Relaxed structures: P42/mnm IrO2(100) on Pmmn Cu3Al(100)

5 cells of IrO2(100) on 3 of Cu3Al(100), with [010] along [001]; the film is strained by +0.6% and −3.2% in the plane and +1.5% along its normal. The learned potential PET-MAD placed the film on the substrate, for up to three pairs of terminations. DFT then relaxed up to 6 Å on each side of the interface, with the rest of the substrate held and the rest of the film rigid, and the same atoms of each slab alone.

The interface (18 Al, 54 Cu, 30 Ir and 60 O atoms), relaxed in r2SCAN+rVV10:
162
Lattice="4.4982 0 0 0 15.2882 0 0 0 38.4" pbc="T T F"
Al 3.758 2.546 6.513
Al 3.758 7.642 6.513
Al 3.758 12.738 6.513
Cu 1.508 1.272 6.605
Cu 1.505 3.82 6.606
Cu 3.753 5.094 6.605
Cu 1.508 6.368 6.605
Cu 1.505 8.916 6.606
Cu 3.753 10.19 6.605
Cu 1.508 11.464 6.605
Cu 1.505 14.012 6.606
Cu 3.753 15.286 6.605
Al 0.734 -0.001 8.669
Cu 2.978 1.283 8.679
Cu 0.72 2.546 8.682
Cu 2.976 3.812 8.677
Al 0.734 5.096 8.669
Cu 2.978 6.379 8.679
Cu 0.72 7.642 8.682
Cu 2.976 8.908 8.677
Al 0.734 10.192 8.669
Cu 2.978 11.475 8.679
Cu 0.72 12.738 8.682
Cu 2.976 14.004 8.677
Cu 3.748 -0.001 10.745
Cu 1.504 1.27 10.748
Cu 1.504 3.824 10.748
Cu 3.748 5.095 10.745
Cu 1.504 6.366 10.748
Cu 1.504 8.92 10.748
Cu 3.748 10.191 10.745
Cu 1.504 11.462 10.748
Cu 1.504 14.016 10.748
Al 3.743 2.549 10.751
Al 3.743 7.645 10.751
Al 3.743 12.741 10.751
Cu 2.979 1.268 12.815
Cu 0.764 2.542 12.81
Cu 2.989 3.812 12.825
Al 0.739 5.096 12.828
Cu 2.99 6.379 12.824
Cu 0.764 7.649 12.81
Cu 2.979 8.924 12.815
Al 0.725 0.003 12.861
Al 0.724 10.188 12.862
Cu 2.971 11.48 12.857
Cu 0.732 12.74 12.862
Cu 2.971 14 12.857
Cu 1.534 1.237 14.939
Al 3.763 2.524 14.868
Cu 1.514 3.844 14.893
Cu 3.756 5.096 14.93
Cu 1.514 6.349 14.893
Al 3.764 7.669 14.868
Cu 1.534 8.956 14.939
Cu 3.739 10.231 14.955
Cu 1.469 11.463 14.963
Al 3.689 12.74 15.019
Cu 1.469 14.017 14.963
Cu 3.739 15.249 14.954
Cu 0.727 2.59 16.817
Cu 0.726 7.603 16.818
Cu 3.096 1.218 16.927
Cu 2.986 3.755 16.872
Cu 2.986 6.439 16.872
Cu 3.095 8.975 16.927
Cu 0.544 12.74 17.004
Cu 2.881 11.472 17.052
Cu 2.881 14.009 17.052
O 1.284 11.206 18.421
O 1.284 14.278 18.421
Al 4.092 5.097 18.511
O 1.28 1.904 18.552
O 1.293 5.098 18.593
O 1.28 8.292 18.552
Al 0.264 0.419 18.771
Al 0.264 9.777 18.772
Ir 2.581 0.467 19.347
Ir 2.58 9.729 19.347
Ir 2.324 3.521 19.368
Ir 2.324 6.675 19.368
Ir 2.352 12.742 19.419
O 3.321 5.098 20.191
O 3.283 2.05 20.275
O 3.283 8.146 20.274
O 3.333 11.289 20.286
O 3.333 14.195 20.286
O 0.847 0.48 20.656
O 0.847 9.716 20.656
O 0.99 3.559 20.916
O 0.99 6.637 20.916
O 1.049 12.742 20.951
Ir 0.07 2.036 21.733
Ir 0.07 8.16 21.733
Ir 0.104 5.098 21.777
Ir 0.095 11.229 21.761
Ir 0.095 14.255 21.761
O 3.665 0.5 22.596
O 3.695 3.568 22.638
O 3.695 6.628 22.638
O 3.665 9.696 22.596
O 3.743 12.742 22.699
O 1.431 2.028 23.146
O 1.431 8.168 23.146
O 1.438 5.098 23.177
O 1.446 11.204 23.16
O 1.446 14.281 23.16
Ir 2.335 0.511 24.024
Ir 2.329 3.563 24.026
Ir 2.329 6.633 24.026
Ir 2.335 9.685 24.024
Ir 2.331 12.742 24.034
O 3.229 2.04 24.892
O 3.229 5.098 24.892
O 3.229 8.156 24.892
O 3.229 11.213 24.892
O 3.229 14.271 24.892
O 0.981 0.512 25.444
O 0.981 3.57 25.444
O 0.981 6.627 25.444
O 0.981 9.685 25.444
O 0.981 12.743 25.444
Ir 0.078 2.045 26.302
Ir 0.078 5.102 26.302
Ir 0.078 8.16 26.302
Ir 0.078 11.217 26.302
Ir 0.078 14.275 26.302
O 3.68 0.515 27.177
O 3.68 3.572 27.177
O 3.68 6.63 27.177
O 3.68 9.688 27.177
O 3.68 12.745 27.177
O 1.426 2.044 27.713
O 1.426 5.102 27.713
O 1.426 8.16 27.713
O 1.426 11.217 27.713
O 1.426 14.275 27.713
Ir 2.331 0.516 28.589
Ir 2.331 3.574 28.589
Ir 2.331 6.631 28.589
Ir 2.331 9.689 28.589
Ir 2.331 12.747 28.589
O 3.245 2.045 29.453
O 3.245 5.103 29.453
O 3.245 8.161 29.453
O 3.245 11.218 29.453
O 3.245 14.276 29.453
O 0.986 0.515 29.998
O 0.986 3.573 29.998
O 0.986 6.63 29.998
O 0.986 9.688 29.998
O 0.986 12.745 29.998
Ir 0.046 2.045 30.869
Ir 0.046 5.102 30.869
Ir 0.046 8.16 30.869
Ir 0.046 11.217 30.869
Ir 0.046 14.275 30.869
O 4.03 0.516 31.919
O 4.03 3.573 31.919
O 4.03 6.631 31.919
O 4.03 9.689 31.919
O 4.03 12.746 31.919

The strained slab of P42/mnm IrO2(100) alone (30 Ir and 60 O atoms), relaxed in r2SCAN+rVV10:
90
Lattice="4.4982 0 0 0 15.2882 0 0 0 26.88" pbc="T T F"
O 1.575 2.04 6.81
O 1.575 5.097 6.809
O 1.575 8.155 6.81
O 1.575 11.213 6.81
O 1.575 14.27 6.81
Ir 2.293 0.511 7.736
Ir 2.293 3.568 7.736
Ir 2.293 6.626 7.736
Ir 2.293 9.684 7.736
Ir 2.293 12.741 7.736
O 3.306 2.04 8.532
O 3.306 5.097 8.532
O 3.306 8.155 8.532
O 3.306 11.213 8.532
O 3.306 14.27 8.532
O 1.089 0.511 9.259
O 1.089 3.568 9.26
O 1.089 6.626 9.259
O 1.089 9.684 9.26
O 1.089 12.741 9.259
Ir 0.072 2.04 10.01
Ir 0.072 5.097 10.01
Ir 0.072 8.155 10.01
Ir 0.072 11.213 10.01
Ir 0.072 14.27 10.01
O 3.641 0.511 10.865
O 3.642 3.568 10.865
O 3.641 6.626 10.865
O 3.642 9.684 10.865
O 3.641 12.741 10.865
O 1.404 2.04 11.462
O 1.404 5.097 11.462
O 1.404 8.155 11.462
O 1.404 11.213 11.462
O 1.404 14.27 11.462
Ir 2.319 0.511 12.306
Ir 2.319 3.568 12.306
Ir 2.319 6.626 12.306
Ir 2.319 9.684 12.306
Ir 2.319 12.741 12.306
O 3.224 2.04 13.167
O 3.224 5.097 13.167
O 3.224 8.155 13.167
O 3.224 11.213 13.167
O 3.224 14.27 13.167
O 0.976 0.511 13.719
O 0.976 3.569 13.719
O 0.976 6.626 13.719
O 0.976 9.684 13.719
O 0.976 12.742 13.719
Ir 0.072 2.044 14.578
Ir 0.072 5.101 14.578
Ir 0.072 8.159 14.578
Ir 0.072 11.217 14.578
Ir 0.072 14.274 14.578
O 3.675 0.514 15.453
O 3.675 3.572 15.453
O 3.675 6.629 15.453
O 3.675 9.687 15.453
O 3.675 12.745 15.453
O 1.42 2.043 15.988
O 1.42 5.101 15.988
O 1.42 8.159 15.988
O 1.42 11.216 15.988
O 1.42 14.274 15.988
Ir 2.325 0.515 16.864
Ir 2.325 3.573 16.864
Ir 2.325 6.631 16.864
Ir 2.325 9.688 16.864
Ir 2.325 12.746 16.864
O 3.239 2.045 17.728
O 3.239 5.102 17.728
O 3.239 8.16 17.728
O 3.239 11.218 17.728
O 3.239 14.275 17.728
O 0.981 0.514 18.273
O 0.981 3.572 18.273
O 0.981 6.629 18.273
O 0.981 9.687 18.273
O 0.981 12.745 18.273
Ir 0.041 2.044 19.144
Ir 0.041 5.101 19.144
Ir 0.041 8.159 19.144
Ir 0.041 11.217 19.144
Ir 0.041 14.274 19.144
O 4.024 0.515 20.194
O 4.024 3.573 20.194
O 4.024 6.63 20.194
O 4.024 9.688 20.194
O 4.024 12.745 20.194
